Relaxed point defects in PdSiS3 (C2/m)

Each is one defect in a periodic cell, named by the atoms that it adds and removes. Nearby atoms may have rearranged, and its site needn't be the most stable one. Unless it was free, the lattice is the bulk crystal's, which may come from another functional.

One interstitial H atom (HPd10S30Si10, charge +1), loosely relaxed in r2SCAN+rVV10:
51
Lattice="4.1638 1.7014 8.8 7.0054 8.5069 0.1754 -7.0054 8.5069 -0.1754" pbc="T T T"
H 0.608 6.781 0.039
S -1.883 3.393 0.321
S -1.803 6.798 0.323
S -1.87 10.21 0.327
S -1.883 13.611 0.319
S 5.125 8.495 0.496
Si -1.65 5.077 1.644
Si -1.641 8.52 1.645
Si -1.645 11.912 1.633
Si 5.365 6.798 1.806
Si 5.36 10.198 1.801
S 0.329 1.691 2.448
S 0.32 5.082 2.469
S 0.331 8.507 2.458
S 0.327 11.92 2.459
S 0.329 15.307 2.451
S -3.323 8.48 2.951
S 3.689 3.387 3.142
S 3.693 6.786 3.143
S 3.691 10.192 3.139
S 3.678 13.602 3.133
Pd 0.228 3.383 4.066
Pd 0.227 6.796 4.061
Pd 0.235 10.206 4.06
Pd 0.216 13.606 4.066
Pd 7.218 8.495 4.225
Pd -3.014 10.178 4.519
Pd 3.974 5.074 4.708
Pd 3.978 8.484 4.7
Pd 3.983 11.895 4.697
Pd 3.992 15.292 4.698
S 0.52 5.088 5.624
S 0.527 8.494 5.62
S 0.513 11.895 5.626
S 0.514 15.317 5.642
S 7.538 10.171 5.81
S 3.875 3.357 6.308
S 3.84 6.782 6.319
S 3.857 10.186 6.312
S 3.882 13.592 6.308
S 3.893 16.984 6.306
Si -1.143 8.48 6.957
Si 5.832 10.306 7.05
Si -1.161 11.846 6.954
Si 5.812 6.656 7.052
Si 5.852 13.618 7.128
S -0.911 10.17 8.274
S 6.063 5.056 8.437
S 6.106 8.481 8.411
S 6.081 11.903 8.438
S 6.096 15.295 8.448

One interstitial H atom (HPd10S30Si10, charge -1), relaxed in r2SCAN+rVV10:
51
Lattice="4.1638 1.7014 8.8 7.0054 8.5069 0.1754 -7.0054 8.5069 -0.1754" pbc="T T T"
S -1.9 6.805 0.34
S -1.907 10.212 0.34
S -1.916 3.398 0.355
S -1.904 13.615 0.358
S 5.098 8.506 0.541
Si -1.667 8.51 1.644
Si -1.68 5.102 1.651
Si -1.685 11.909 1.655
Si 5.314 10.207 1.85
Si 5.322 6.807 1.852
S 0.294 1.719 2.456
S 0.281 5.099 2.483
S 0.296 8.512 2.473
S 0.283 11.906 2.473
S 0.304 15.3 2.455
S -3.331 8.496 2.983
S 3.66 3.388 3.17
S 3.635 6.777 3.164
S 3.624 10.215 3.155
S 3.663 13.609 3.166
Pd 0.196 3.393 4.087
Pd 0.188 6.803 4.084
Pd 0.188 10.206 4.086
Pd 0.207 13.609 4.077
Pd 7.358 8.504 4.213
Pd -3.033 10.188 4.558
Pd 3.959 5.085 4.741
Pd 3.794 8.491 4.714
Pd 3.956 11.896 4.734
Pd 3.973 15.3 4.733
S 0.497 5.094 5.639
S 0.5 11.903 5.638
S 0.596 15.295 5.631
S 0.492 8.497 5.65
S 7.596 10.201 5.814
H 5.737 8.486 6.197
S 3.88 3.375 6.338
S 3.807 6.775 6.34
S 3.803 10.202 6.341
S 3.877 13.594 6.335
S 3.876 16.994 6.347
Si -1.163 8.488 7.001
Si -1.156 11.96 6.995
Si 5.843 7.088 7.065
Si 5.839 9.897 7.075
Si 5.846 13.526 7.168
S -0.93 10.213 8.283
S 6.064 5.189 8.361
S 6.062 11.789 8.364
S 6.072 15.269 8.458
S 6.098 8.487 8.698

One interstitial H atom (HPd10S30Si10, atomic moments summing to 0.8 μB), loosely relaxed in r2SCAN+rVV10:
51
Lattice="4.1638 1.7014 8.8 7.0054 8.5069 0.1754 -7.0054 8.5069 -0.1754" pbc="T T T"
S -1.881 3.412 0.348
S -1.865 13.591 0.333
S -1.898 6.807 0.367
S -1.899 10.207 0.369
S 5.081 8.507 0.55
Si -1.687 5.103 1.673
Si -1.698 8.508 1.675
Si -1.694 11.909 1.673
Si 5.247 6.776 1.837
Si 5.292 10.224 1.842
S 0.262 1.712 2.499
S 0.281 5.101 2.497
S 0.273 8.509 2.498
S 0.273 11.909 2.509
S 0.218 15.289 2.5
S -3.367 8.497 3.016
S 3.564 6.704 3.122
S 3.641 3.381 3.18
S 3.647 10.256 3.185
S 3.658 13.609 3.193
Pd 0.192 3.403 4.114
Pd 0.204 6.8 4.104
Pd 0.21 10.201 4.11
Pd 0.191 13.599 4.12
Pd 7.192 8.502 4.3
H 5.494 8.482 4.545
Pd -3.015 10.191 4.577
Pd 3.964 5.073 4.744
Pd 3.892 8.484 4.774
Pd 3.979 11.915 4.772
Pd 3.991 15.307 4.757
S 0.529 5.096 5.672
S 0.561 8.493 5.663
S 0.55 11.894 5.676
S 0.519 15.284 5.692
S 7.515 10.228 5.881
S 3.921 3.379 6.364
S 3.901 6.721 6.391
S 3.867 10.28 6.445
S 3.904 13.613 6.376
S 3.931 17.001 6.367
Si -1.105 8.486 7.015
Si -1.118 11.884 7.015
Si 5.855 6.769 7.211
Si 5.834 10.224 7.221
Si 5.874 13.601 7.197
S -0.901 10.184 8.325
S 6.12 5.069 8.512
S 6.069 8.49 8.497
S 6.118 11.919 8.525
S 6.115 15.301 8.503
